Relaxed structures from a DFT study of AlMe3 adsorbed on bare wurtzite ZnO(10-10)

They can include metastable forms and reference structures, such as a clean host or a free molecule. Learned potentials proposed many of the starting structures, and made any amorphous part.

A slab (AlC3H9O64Zn64), relaxed in r2SCAN+rVV10 with the first 64 atoms held:
141
Lattice="12.9027 0 0 0 10.3924 0 0 0 30" pbc="T T F"
O 1.611 1.972 5
O 4.837 1.972 5
O 8.062 1.972 5
O 11.288 1.972 5
O 1.611 7.168 5
O 4.837 7.168 5
O 8.062 7.168 5
O 11.288 7.168 5
Zn 1.607 0.163 5.344
Zn 4.833 0.163 5.344
Zn 8.059 0.163 5.344
Zn 11.284 0.163 5.344
Zn 1.607 5.359 5.344
Zn 4.833 5.359 5.344
Zn 8.059 5.359 5.344
Zn 11.284 5.359 5.344
Zn 3.224 2.578 5.815
Zn 6.45 2.578 5.815
Zn 9.675 2.578 5.815
Zn 12.901 2.578 5.815
Zn 3.224 7.774 5.815
Zn 6.45 7.774 5.815
Zn 9.675 7.774 5.815
Zn 12.901 7.774 5.815
O 3.22 4.541 5.964
O 6.446 4.541 5.964
O 9.671 4.541 5.964
O 12.897 4.541 5.964
O 3.22 9.737 5.964
O 6.446 9.737 5.964
O 9.671 9.737 5.964
O 12.897 9.737 5.964
O 0.003 1.941 7.765
O 3.228 1.941 7.765
O 6.454 1.941 7.765
O 9.68 1.941 7.765
O 0.003 7.137 7.765
O 3.228 7.137 7.765
O 6.454 7.137 7.765
O 9.68 7.137 7.765
Zn -0.001 5.179 7.878
Zn 3.225 5.179 7.878
Zn 6.45 5.179 7.878
Zn 9.676 5.179 7.878
Zn -0.001 10.376 7.878
Zn 3.225 10.376 7.878
Zn 6.45 10.376 7.878
Zn 9.676 10.376 7.878
Zn 1.616 2.556 8.675
Zn 4.841 2.556 8.675
Zn 8.067 2.556 8.675
Zn 11.293 2.556 8.675
Zn 1.616 7.752 8.675
Zn 4.841 7.752 8.675
Zn 8.067 7.752 8.675
Zn 11.293 7.752 8.675
O 1.612 4.53 8.758
O 4.838 4.53 8.758
O 8.064 4.53 8.758
O 11.289 4.53 8.758
O 1.612 9.726 8.758
O 4.838 9.726 8.758
O 8.064 9.726 8.758
O 11.289 9.726 8.758
O 1.615 1.928 10.548
O 4.816 1.946 10.573
O 8.065 1.93 10.558
O 11.314 1.945 10.571
Zn 4.838 5.148 10.639
Zn 11.291 5.149 10.638
Zn 1.613 5.171 10.62
Zn 8.065 5.157 10.637
O 1.614 7.141 10.562
O 4.835 7.125 10.561
O 8.066 7.132 10.563
O 11.296 7.125 10.561
Zn 8.065 10.348 10.642
Zn 1.613 10.352 10.638
Zn 4.836 10.364 10.639
Zn 11.295 10.363 10.64
Zn 6.447 2.577 11.434
Zn 9.684 2.576 11.434
Zn 0 7.784 11.447
Zn 3.229 7.785 11.446
Zn 6.448 7.776 11.442
Zn 9.683 7.777 11.442
Zn 0.038 2.575 11.484
Zn 3.189 2.576 11.487
O 0.015 4.542 11.54
O 3.211 4.543 11.541
O 6.454 4.535 11.539
O 9.676 4.535 11.54
O 6.447 9.734 11.545
O 9.682 9.734 11.546
O 0.002 9.74 11.557
O 3.225 9.741 11.554
O 6.457 1.929 13.346
O 9.673 1.929 13.347
O 0.059 1.971 13.378
O 3.165 1.974 13.385
Zn 3.247 5.163 13.44
Zn 12.883 5.16 13.438
O 0.014 7.129 13.36
O 3.216 7.131 13.358
O 6.442 7.136 13.356
O 9.689 7.135 13.356
Zn 0.005 0.002 13.494
Zn 3.223 0.003 13.488
Zn 6.456 5.169 13.485
Zn 9.674 5.168 13.485
Zn 6.455 10.357 13.496
Zn 9.676 10.357 13.497
Zn 4.826 2.715 13.95
Zn 11.305 2.714 13.952
Zn 8.065 2.758 13.966
Zn 8.066 7.936 13.974
Zn 1.614 7.974 13.984
Zn 4.828 7.954 13.986
Zn 11.303 7.951 13.986
O 4.839 4.534 14.255
O 11.291 4.534 14.258
O 8.065 4.568 14.31
O 8.065 9.748 14.312
O 1.616 9.781 14.33
O 4.83 9.77 14.306
O 11.3 9.766 14.308
Zn 1.61 2.537 14.44
O 1.614 4.608 14.354
Al 1.61 4.56 16.166
H 1.967 1.366 16.396
C 1.489 2.351 16.492
H 4.185 4.74 16.648
H 11.947 4.785 16.606
H 3.419 6.31 16.579
H 12.772 6.327 16.747
H 0.462 2.165 16.812
C 3.274 5.274 16.92
C 12.866 5.253 16.963
H 2.026 2.767 17.358
H 3.219 5.329 18.013
H 12.893 5.173 18.055

A slab (AlC3H9O64Zn64), relaxed in r2SCAN+rVV10 with the first 64 atoms held:
141
Lattice="12.9027 0 0 0 10.3924 0 0 0 30" pbc="T T F"
O 1.611 1.972 5
O 4.837 1.972 5
O 8.062 1.972 5
O 11.288 1.972 5
O 1.611 7.168 5
O 4.837 7.168 5
O 8.062 7.168 5
O 11.288 7.168 5
Zn 1.607 0.163 5.344
Zn 4.833 0.163 5.344
Zn 8.059 0.163 5.344
Zn 11.284 0.163 5.344
Zn 1.607 5.359 5.344
Zn 4.833 5.359 5.344
Zn 8.059 5.359 5.344
Zn 11.284 5.359 5.344
Zn 3.224 2.578 5.815
Zn 6.45 2.578 5.815
Zn 9.675 2.578 5.815
Zn 12.901 2.578 5.815
Zn 3.224 7.774 5.815
Zn 6.45 7.774 5.815
Zn 9.675 7.774 5.815
Zn 12.901 7.774 5.815
O 3.22 4.541 5.964
O 6.446 4.541 5.964
O 9.671 4.541 5.964
O 12.897 4.541 5.964
O 3.22 9.737 5.964
O 6.446 9.737 5.964
O 9.671 9.737 5.964
O 12.897 9.737 5.964
O 0.003 1.941 7.765
O 3.228 1.941 7.765
O 6.454 1.941 7.765
O 9.68 1.941 7.765
O 0.003 7.137 7.765
O 3.228 7.137 7.765
O 6.454 7.137 7.765
O 9.68 7.137 7.765
Zn -0.001 5.179 7.878
Zn 3.225 5.179 7.878
Zn 6.45 5.179 7.878
Zn 9.676 5.179 7.878
Zn -0.001 10.376 7.878
Zn 3.225 10.376 7.878
Zn 6.45 10.376 7.878
Zn 9.676 10.376 7.878
Zn 1.616 2.556 8.675
Zn 4.841 2.556 8.675
Zn 8.067 2.556 8.675
Zn 11.293 2.556 8.675
Zn 1.616 7.752 8.675
Zn 4.841 7.752 8.675
Zn 8.067 7.752 8.675
Zn 11.293 7.752 8.675
O 1.612 4.53 8.758
O 4.838 4.53 8.758
O 8.064 4.53 8.758
O 11.289 4.53 8.758
O 1.612 9.726 8.758
O 4.838 9.726 8.758
O 8.064 9.726 8.758
O 11.289 9.726 8.758
O 1.617 1.928 10.548
O 4.811 1.948 10.576
O 8.061 1.931 10.559
O 11.308 1.943 10.567
Zn 11.292 5.149 10.638
Zn 1.616 5.172 10.62
Zn 4.841 5.15 10.638
Zn 8.069 5.157 10.637
O 1.617 7.141 10.562
O 4.835 7.127 10.562
O 8.068 7.132 10.563
O 11.296 7.124 10.56
Zn 8.065 10.348 10.642
Zn 1.612 10.353 10.637
Zn 4.835 10.366 10.639
Zn 11.293 10.361 10.64
Zn 6.443 2.579 11.436
Zn 9.681 2.575 11.434
Zn 0 7.781 11.446
Zn 3.229 7.79 11.447
Zn 6.45 7.779 11.439
Zn 9.686 7.775 11.445
Zn 0.034 2.577 11.47
Zn 3.187 2.575 11.496
O 0.017 4.544 11.538
O 3.215 4.542 11.537
O 6.457 4.537 11.538
O 9.679 4.534 11.542
O 6.447 9.736 11.545
O 9.681 9.733 11.546
O 0.001 9.735 11.552
O 3.224 9.746 11.558
O 9.667 1.928 13.346
O 6.448 1.936 13.351
O 0.045 1.963 13.354
O 3.156 1.981 13.404
Zn 3.258 5.171 13.431
Zn 12.894 5.158 13.438
O 0.016 7.126 13.357
O 3.216 7.139 13.361
O 6.447 7.14 13.353
O 9.694 7.133 13.36
Zn 3.22 0.006 13.495
Zn 6.467 5.173 13.483
Zn 9.685 5.166 13.489
Zn 0.001 10.39 13.486
Zn 6.454 10.363 13.496
Zn 9.677 10.355 13.497
Zn 11.301 2.71 13.945
Zn 4.82 2.728 13.961
Zn 8.06 2.758 13.966
Zn 8.071 7.939 13.973
Zn 11.309 7.946 13.997
Zn 1.611 7.975 13.988
Zn 4.834 7.96 13.975
O 4.847 4.549 14.253
O 11.303 4.528 14.262
O 1.634 4.608 14.345
O 8.073 4.568 14.311
O 1.61 9.784 14.331
O 4.83 9.774 14.306
O 8.063 9.751 14.312
O 11.299 9.763 14.308
Zn 1.586 2.541 14.427
Al 1.601 4.551 16.158
H 1.505 1.345 16.376
C 1.166 2.388 16.45
H 12.006 5.244 16.451
H 0.088 2.345 16.628
H 0.195 6.619 16.624
H 3.704 5.92 16.714
H 4.134 4.231 16.765
C 0.068 5.551 16.863
C 3.328 4.929 17.002
H 1.639 2.703 17.391
H 0.005 5.506 17.954
H 3.216 4.953 18.092

A slab (AlC3H9O64Zn64), relaxed in r2SCAN+rVV10 with the first 64 atoms held:
141
Lattice="12.9027 0 0 0 10.3924 0 0 0 30" pbc="T T F"
O 1.611 1.972 5
O 4.837 1.972 5
O 8.062 1.972 5
O 11.288 1.972 5
O 1.611 7.168 5
O 4.837 7.168 5
O 8.062 7.168 5
O 11.288 7.168 5
Zn 1.607 0.163 5.344
Zn 4.833 0.163 5.344
Zn 8.059 0.163 5.344
Zn 11.284 0.163 5.344
Zn 1.607 5.359 5.344
Zn 4.833 5.359 5.344
Zn 8.059 5.359 5.344
Zn 11.284 5.359 5.344
Zn 3.224 2.578 5.815
Zn 6.45 2.578 5.815
Zn 9.675 2.578 5.815
Zn 12.901 2.578 5.815
Zn 3.224 7.774 5.815
Zn 6.45 7.774 5.815
Zn 9.675 7.774 5.815
Zn 12.901 7.774 5.815
O 3.22 4.541 5.964
O 6.446 4.541 5.964
O 9.671 4.541 5.964
O 12.897 4.541 5.964
O 3.22 9.737 5.964
O 6.446 9.737 5.964
O 9.671 9.737 5.964
O 12.897 9.737 5.964
O 0.003 1.941 7.765
O 3.228 1.941 7.765
O 6.454 1.941 7.765
O 9.68 1.941 7.765
O 0.003 7.137 7.765
O 3.228 7.137 7.765
O 6.454 7.137 7.765
O 9.68 7.137 7.765
Zn -0.001 5.179 7.878
Zn 3.225 5.179 7.878
Zn 6.45 5.179 7.878
Zn 9.676 5.179 7.878
Zn -0.001 10.376 7.878
Zn 3.225 10.376 7.878
Zn 6.45 10.376 7.878
Zn 9.676 10.376 7.878
Zn 1.616 2.556 8.675
Zn 4.841 2.556 8.675
Zn 8.067 2.556 8.675
Zn 11.293 2.556 8.675
Zn 1.616 7.752 8.675
Zn 4.841 7.752 8.675
Zn 8.067 7.752 8.675
Zn 11.293 7.752 8.675
O 1.612 4.53 8.758
O 4.838 4.53 8.758
O 8.064 4.53 8.758
O 11.289 4.53 8.758
O 1.612 9.726 8.758
O 4.838 9.726 8.758
O 8.064 9.726 8.758
O 11.289 9.726 8.758
O 1.612 1.928 10.548
O 4.821 1.944 10.568
O 8.069 1.93 10.558
O 11.319 1.947 10.575
Zn 4.838 5.149 10.638
Zn 11.29 5.149 10.638
Zn 1.612 5.171 10.62
Zn 8.063 5.157 10.637
O 1.613 7.141 10.562
O 4.835 7.124 10.561
O 8.064 7.132 10.563
O 11.297 7.126 10.562
Zn 8.065 10.348 10.642
Zn 1.615 10.352 10.638
Zn 4.836 10.362 10.64
Zn 11.295 10.365 10.639
Zn 6.45 2.575 11.434
Zn 9.687 2.578 11.435
Zn 0 7.788 11.446
Zn 3.229 7.782 11.446
Zn 6.447 7.776 11.444
Zn 9.682 7.778 11.44
Zn 0.041 2.576 11.493
Zn 3.193 2.577 11.475
O 0.014 4.543 11.54
O 3.21 4.544 11.539
O 6.452 4.534 11.54
O 9.675 4.536 11.539
O 6.448 9.733 11.546
O 9.683 9.735 11.545
O 0.003 9.744 11.557
O 3.225 9.737 11.553
O 6.463 1.928 13.346
O 9.68 1.933 13.349
O 0.07 1.978 13.397
O 3.178 1.966 13.362
Zn 3.241 5.159 13.44
Zn 12.877 5.167 13.436
O 0.013 7.135 13.36
O 3.213 7.127 13.358
O 6.439 7.134 13.358
O 9.686 7.139 13.354
Zn 0.007 0.005 13.493
Zn 3.225 -0.001 13.489
Zn 6.451 5.166 13.486
Zn 9.669 5.172 13.484
Zn 6.454 10.356 13.497
Zn 9.676 10.36 13.496
Zn 4.829 2.711 13.947
Zn 11.309 2.722 13.957
Zn 8.069 2.758 13.966
Zn 4.825 7.948 13.992
Zn 8.062 7.937 13.974
Zn 1.616 7.975 13.985
Zn 11.299 7.958 13.979
O 4.833 4.529 14.259
O 11.286 4.542 14.255
O 8.061 4.568 14.31
O 8.066 9.749 14.312
O 1.616 9.783 14.331
O 4.832 9.764 14.307
O 11.301 9.772 14.306
Zn 1.634 2.54 14.431
O 1.602 4.609 14.351
Al 1.628 4.553 16.164
H 1.577 1.34 16.387
C 1.954 2.369 16.468
H 4.162 5.074 16.502
H 3.02 2.286 16.697
H 11.965 4.442 16.715
H 12.549 6.086 16.685
H 3.165 6.514 16.675
C 3.213 5.438 16.9
C 12.823 5.063 16.978
H 1.451 2.712 17.383
H 3.248 5.37 17.992
H 0.008 5.078 18.07

A slab (AlC3H9O64Zn64), relaxed in r2SCAN+rVV10 with the first 64 atoms held:
141
Lattice="12.9027 0 0 0 10.3924 0 0 0 30" pbc="T T F"
O 1.611 1.972 5
O 4.837 1.972 5
O 8.062 1.972 5
O 11.288 1.972 5
O 1.611 7.168 5
O 4.837 7.168 5
O 8.062 7.168 5
O 11.288 7.168 5
Zn 1.607 0.163 5.344
Zn 4.833 0.163 5.344
Zn 8.059 0.163 5.344
Zn 11.284 0.163 5.344
Zn 1.607 5.359 5.344
Zn 4.833 5.359 5.344
Zn 8.059 5.359 5.344
Zn 11.284 5.359 5.344
Zn 3.224 2.578 5.815
Zn 6.45 2.578 5.815
Zn 9.675 2.578 5.815
Zn 12.901 2.578 5.815
Zn 3.224 7.774 5.815
Zn 6.45 7.774 5.815
Zn 9.675 7.774 5.815
Zn 12.901 7.774 5.815
O 3.22 4.541 5.964
O 6.446 4.541 5.964
O 9.671 4.541 5.964
O 12.897 4.541 5.964
O 3.22 9.737 5.964
O 6.446 9.737 5.964
O 9.671 9.737 5.964
O 12.897 9.737 5.964
O 0.003 1.941 7.765
O 3.228 1.941 7.765
O 6.454 1.941 7.765
O 9.68 1.941 7.765
O 0.003 7.137 7.765
O 3.228 7.137 7.765
O 6.454 7.137 7.765
O 9.68 7.137 7.765
Zn -0.001 5.179 7.878
Zn 3.225 5.179 7.878
Zn 6.45 5.179 7.878
Zn 9.676 5.179 7.878
Zn -0.001 10.376 7.878
Zn 3.225 10.376 7.878
Zn 6.45 10.376 7.878
Zn 9.676 10.376 7.878
Zn 1.616 2.556 8.675
Zn 4.841 2.556 8.675
Zn 8.067 2.556 8.675
Zn 11.293 2.556 8.675
Zn 1.616 7.752 8.675
Zn 4.841 7.752 8.675
Zn 8.067 7.752 8.675
Zn 11.293 7.752 8.675
O 1.612 4.53 8.758
O 4.838 4.53 8.758
O 8.064 4.53 8.758
O 11.289 4.53 8.758
O 1.612 9.726 8.758
O 4.838 9.726 8.758
O 8.064 9.726 8.758
O 11.289 9.726 8.758
O 1.615 1.936 10.556
O 4.83 1.941 10.571
O 8.065 1.925 10.556
O 11.299 1.941 10.57
Zn 1.614 5.179 10.618
Zn 4.845 5.157 10.632
Zn 8.065 5.163 10.639
Zn 11.282 5.157 10.63
O 1.615 7.145 10.556
O 4.836 7.129 10.56
O 8.067 7.136 10.577
O 11.294 7.129 10.559
Zn 8.065 10.338 10.645
Zn 1.615 10.357 10.635
Zn 4.846 10.356 10.641
Zn 11.282 10.356 10.64
Zn 6.455 2.579 11.437
Zn 9.675 2.578 11.439
Zn 0.001 7.818 11.432
Zn 3.227 7.814 11.439
Zn 0.018 2.555 11.47
Zn 3.21 2.56 11.472
O 0.009 4.521 11.513
O 3.217 4.525 11.521
O 6.453 4.539 11.549
O 9.676 4.538 11.55
Zn 6.442 7.765 11.47
Zn 9.692 7.765 11.475
O 6.45 9.724 11.549
O 9.679 9.724 11.55
O 0 9.773 11.553
O 3.227 9.769 11.555
O 6.464 1.912 13.343
O 9.667 1.91 13.345
O 0.002 7.155 13.301
O 3.227 7.155 13.315
O 0.057 1.964 13.403
O 3.168 1.968 13.406
Zn 3.302 5.21 13.384
Zn 12.823 5.211 13.368
O 6.424 7.133 13.391
O 9.712 7.133 13.395
Zn 6.453 5.165 13.501
Zn 9.676 5.165 13.501
Zn 6.454 10.334 13.498
Zn 9.68 10.33 13.501
Zn 0.022 10.364 13.513
Zn 3.202 10.367 13.513
Zn 4.845 2.691 13.961
Zn 8.066 2.744 13.97
Zn 11.285 2.691 13.962
Zn 8.068 7.914 13.989
Zn 1.611 7.887 14.077
Zn 4.807 7.941 14.079
Zn 11.331 7.929 14.101
Zn 1.609 2.781 14.174
O 4.83 4.51 14.265
O 11.301 4.51 14.262
O 8.065 4.554 14.317
O 1.608 4.706 14.27
O 1.613 9.722 14.333
O 8.065 9.73 14.314
O 4.828 9.776 14.318
O 11.303 9.768 14.321
H 11.975 6.096 15.848
Al 1.575 5.258 16.045
H 4.119 5.978 15.951
H 3.084 7.434 16.102
H 0.156 7.518 16.068
C 12.889 6.461 16.336
H 2.291 2.744 16.395
C 3.201 6.378 16.399
H 0.517 2.914 16.509
C 1.474 3.393 16.775
H 12.669 6.5 17.41
H 3.377 6.43 17.481
H 1.55 3.262 17.86

A slab (AlC3H9O64Zn64), relaxed in r2SCAN+rVV10 with the first 64 atoms held:
141
Lattice="12.9027 0 0 0 10.3924 0 0 0 30" pbc="T T F"
O 1.611 1.972 5
O 4.837 1.972 5
O 8.062 1.972 5
O 11.288 1.972 5
O 1.611 7.168 5
O 4.837 7.168 5
O 8.062 7.168 5
O 11.288 7.168 5
Zn 1.607 0.163 5.344
Zn 4.833 0.163 5.344
Zn 8.059 0.163 5.344
Zn 11.284 0.163 5.344
Zn 1.607 5.359 5.344
Zn 4.833 5.359 5.344
Zn 8.059 5.359 5.344
Zn 11.284 5.359 5.344
Zn 3.224 2.578 5.815
Zn 6.45 2.578 5.815
Zn 9.675 2.578 5.815
Zn 12.901 2.578 5.815
Zn 3.224 7.774 5.815
Zn 6.45 7.774 5.815
Zn 9.675 7.774 5.815
Zn 12.901 7.774 5.815
O 3.22 4.541 5.964
O 6.446 4.541 5.964
O 9.671 4.541 5.964
O 12.897 4.541 5.964
O 3.22 9.737 5.964
O 6.446 9.737 5.964
O 9.671 9.737 5.964
O 12.897 9.737 5.964
O 0.003 1.941 7.765
O 3.228 1.941 7.765
O 6.454 1.941 7.765
O 9.68 1.941 7.765
O 0.003 7.137 7.765
O 3.228 7.137 7.765
O 6.454 7.137 7.765
O 9.68 7.137 7.765
Zn -0.001 5.179 7.878
Zn 3.225 5.179 7.878
Zn 6.45 5.179 7.878
Zn 9.676 5.179 7.878
Zn -0.001 10.376 7.878
Zn 3.225 10.376 7.878
Zn 6.45 10.376 7.878
Zn 9.676 10.376 7.878
Zn 1.616 2.556 8.675
Zn 4.841 2.556 8.675
Zn 8.067 2.556 8.675
Zn 11.293 2.556 8.675
Zn 1.616 7.752 8.675
Zn 4.841 7.752 8.675
Zn 8.067 7.752 8.675
Zn 11.293 7.752 8.675
O 1.612 4.53 8.758
O 4.838 4.53 8.758
O 8.064 4.53 8.758
O 11.289 4.53 8.758
O 1.612 9.726 8.758
O 4.838 9.726 8.758
O 8.064 9.726 8.758
O 11.289 9.726 8.758
O 4.855 1.922 10.529
O 8.069 1.94 10.558
O 1.629 1.955 10.571
O 11.325 1.957 10.592
Zn 1.559 5.176 10.595
Zn 4.894 5.176 10.587
O 1.603 7.146 10.565
O 4.835 7.141 10.56
O 8.057 7.108 10.566
O 11.293 7.124 10.568
Zn 1.604 10.382 10.63
Zn 4.875 10.354 10.639
Zn 8.056 10.355 10.648
Zn 11.291 10.369 10.642
Zn 8.04 5.13 10.674
Zn 11.276 5.143 10.657
O 3.228 4.491 11.344
Zn 9.669 7.772 11.444
Zn 3.223 7.858 11.386
Zn 3.272 2.518 11.501
Zn 0.047 2.59 11.504
Zn 6.43 2.588 11.455
Zn 9.677 2.565 11.46
Zn 6.452 7.739 11.48
Zn 12.893 7.799 11.455
O 9.681 9.733 11.544
O 3.23 9.792 11.536
O 9.665 4.529 11.576
O 0.006 4.558 11.588
O 6.408 4.557 11.629
O 6.46 9.694 11.56
O 0.005 9.76 11.565
Zn 3.285 5.248 13.059
O 6.452 1.959 13.288
O 3.228 7.173 13.282
O 9.69 1.947 13.389
O 3.338 2.009 13.386
O 6.393 7.034 13.396
O 9.671 7.118 13.362
O 0.022 7.153 13.377
Zn 0.02 0.03 13.508
Zn 3.256 0.048 13.478
Zn 6.461 0.017 13.501
O 0.104 2.023 13.451
Zn 9.634 5.148 13.536
Zn 0.022 5.187 13.512
Zn 9.664 10.362 13.5
Zn 6.284 5.055 13.625
Zn 8.033 2.726 14.003
Zn 11.313 2.754 13.983
Zn 8.015 7.889 13.961
Zn 1.634 8.004 13.963
Zn 4.835 7.972 13.975
Zn 11.28 7.965 13.955
O 1.778 4.677 14.238
Zn 1.739 2.653 14.27
O 7.988 4.553 14.333
O 11.306 4.578 14.312
O 8.058 9.704 14.282
O 1.646 9.813 14.311
O 4.843 9.768 14.302
O 11.307 9.78 14.286
O 4.515 4.525 14.446
Zn 4.923 2.404 14.562
Al 3.047 4.576 15.554
H 2.14 1.783 16.171
H 6.674 1.607 16.268
C 5.649 1.989 16.346
H 3.303 7.022 16.329
C 2.369 2.834 16.433
H 5.069 1.202 16.831
C 3.114 6.059 16.823
H 5.675 2.867 16.998
H 3.228 2.678 17.096
H 1.532 3.172 17.053
H 2.183 6.179 17.386
H 3.915 5.941 17.558
